Relaxed point defects in RbCsS2 (Pmmn)

Each is one defect in a periodic cell, named by the atoms that it adds and removes. Nearby atoms may have rearranged, and its site needn't be the most stable one. Unless it was free, the lattice is the bulk crystal's, which may come from another functional.

One interstitial H atom (Cs12HRb12S24, charge +1), loosely relaxed in r2SCAN+rVV10:
49
Lattice="0 7.0887 -8.745 0 -7.0887 -8.745 -15.0498 0 0" pbc="T T T"
Rb -9.99 0.029 -17.358
Rb 0 0.046 -17.32
Rb -5.025 0.054 -17.344
S -12.514 -1.059 -15.454
S -7.504 -1.052 -15.435
S -2.516 -1.011 -15.407
S -12.535 1.044 -15.385
S -7.512 1.058 -15.391
S -2.481 1.088 -15.345
Cs -15.017 -0.179 -13.36
Cs -9.997 -0.034 -13.279
Cs -5.035 -0.018 -13.26
Cs -12.446 3.526 -13.062
Cs -12.508 -3.561 -12.959
Cs -7.522 -3.528 -12.981
Cs -2.525 -3.548 -12.954
Cs -7.495 3.535 -12.967
H -1.498 2.039 -10.871
S -4.848 2.503 -10.855
S -10.055 4.587 -10.857
S -4.95 4.61 -10.856
S -15.047 -4.628 -10.844
S -10.017 -4.586 -10.837
S -5.02 -4.584 -10.838
S -15.039 -2.523 -10.829
S -10.03 -2.479 -10.838
S -5.012 -2.478 -10.84
S -0.143 2.315 -10.822
S -10.067 2.477 -10.846
S -0.072 4.376 -10.786
Rb -12.506 -3.563 -8.909
Rb -2.527 -3.55 -8.916
Rb -7.521 -3.527 -8.894
Rb -7.494 3.54 -8.942
Rb -12.393 3.541 -8.779
Rb -2.676 3.631 -8.698
Rb -10.006 -0.03 -8.582
Rb -5.021 -0.01 -8.608
Rb -15.009 -0.19 -8.493
S -2.517 -1.024 -6.658
S -12.547 1.026 -6.661
S -7.507 1.067 -6.683
S -2.459 1.076 -6.706
S -12.504 -1.079 -6.592
S -7.498 -1.043 -6.634
Cs -9.978 0.037 -4.507
Cs -0.001 0.007 -4.516
Cs -5.024 0.061 -4.526
Cs -2.635 -3.45 -4.42

One interstitial H atom (Cs12HRb12S24, charge -1), loosely relaxed in r2SCAN+rVV10:
49
Lattice="0 7.0887 -8.745 0 -7.0887 -8.745 -15.0498 0 0" pbc="T T T"
Rb -10.023 -0.016 -17.323
Rb -5.025 -0.012 -17.322
Rb 0.001 0.182 -17.183
S -12.45 -1.033 -15.386
S -2.599 -1.029 -15.386
S -7.525 1.049 -15.362
S -7.524 -1.059 -15.343
S -12.445 1.081 -15.34
S -2.603 1.084 -15.338
Cs 0.001 -0.118 -13.34
Cs -10.035 0.027 -13.194
Cs -5.013 0.032 -13.193
Cs -7.529 -3.558 -12.959
Cs -12.546 -3.522 -12.929
Cs -2.511 -3.517 -12.928
Cs -7.518 3.554 -12.945
Cs -12.713 3.583 -12.837
Cs -2.325 3.586 -12.837
S -10.019 -4.602 -10.805
S -5.038 -4.598 -10.802
S -0.005 -4.567 -10.784
S -10.005 -2.494 -10.807
S -5.054 -2.49 -10.805
S -0.004 -2.45 -10.791
S -15.045 1.939 -10.836
S -10.026 2.513 -10.813
S -5.011 2.517 -10.812
H -15.041 3.635 -10.826
S -10.015 4.618 -10.812
S -5.023 4.622 -10.811
S -15.042 5.265 -10.834
Rb -12.734 3.58 -9.008
Rb -2.305 3.583 -9.006
Rb -12.538 -3.521 -8.866
Rb -2.52 -3.516 -8.864
Rb -7.519 3.553 -8.874
Rb -7.53 -3.554 -8.848
Rb -10.039 0.032 -8.603
Rb -5.025 0.035 -8.602
Rb -0.009 -0.089 -8.467
S -12.446 1.096 -6.659
S -2.62 1.1 -6.658
S -7.533 -1.054 -6.648
S -12.473 -1.017 -6.612
S -2.595 -1.014 -6.608
S -7.535 1.054 -6.637
Cs -0.007 0.215 -4.617
Cs -10.039 -0.011 -4.478
Cs -5.028 -0.007 -4.476

One interstitial H atom (Cs12HRb12S24, atomic moments summing to 0.6 μB), loosely relaxed in r2SCAN+rVV10:
49
Lattice="0 7.0887 -8.745 0 -7.0887 -8.745 -15.0498 0 0" pbc="T T T"
Rb -10.018 0.001 -17.33
Rb -5.032 0.002 -17.33
Rb 0 0.179 -17.191
S -12.474 -1.035 -15.387
S -7.525 -1.042 -15.358
S -2.576 -1.033 -15.387
S -7.525 1.062 -15.372
S -12.469 1.069 -15.328
S -2.58 1.071 -15.328
Cs 0 -0.145 -13.326
Cs -10.016 0.027 -13.201
Cs -5.034 0.029 -13.201
Cs -7.527 -3.539 -12.96
Cs -12.537 -3.524 -12.923
Cs -2.519 -3.523 -12.923
Cs -12.639 3.576 -12.891
Cs -7.521 3.558 -12.947
Cs -2.404 3.578 -12.89
H -15.046 3.611 -10.911
S -10.025 -4.586 -10.807
S -5.029 -4.584 -10.807
S -0.003 -4.57 -10.764
S -10.019 -2.482 -10.81
S -5.036 -2.48 -10.81
S -0.003 -2.465 -10.77
S -15.046 1.977 -10.842
S -10.041 2.515 -10.811
S -5.001 2.516 -10.81
S -10.035 4.616 -10.812
S -5.007 4.618 -10.811
S -15.044 5.202 -10.842
Rb -12.67 3.577 -8.969
Rb -2.372 3.578 -8.969
Rb -12.517 -3.521 -8.852
Rb -7.528 -3.536 -8.854
Rb -2.539 -3.52 -8.852
Rb -7.522 3.559 -8.87
Rb -10.024 0.029 -8.597
Rb -5.037 0.03 -8.596
Rb -0.006 -0.11 -8.467
S -12.471 1.09 -6.659
S -2.591 1.091 -6.659
S -12.485 -1.014 -6.595
S -7.531 -1.043 -6.634
S -2.578 -1.013 -6.594
S -7.532 1.062 -6.629
Cs -0.006 0.219 -4.601
Cs -10.023 0.005 -4.468
Cs -5.04 0.007 -4.468
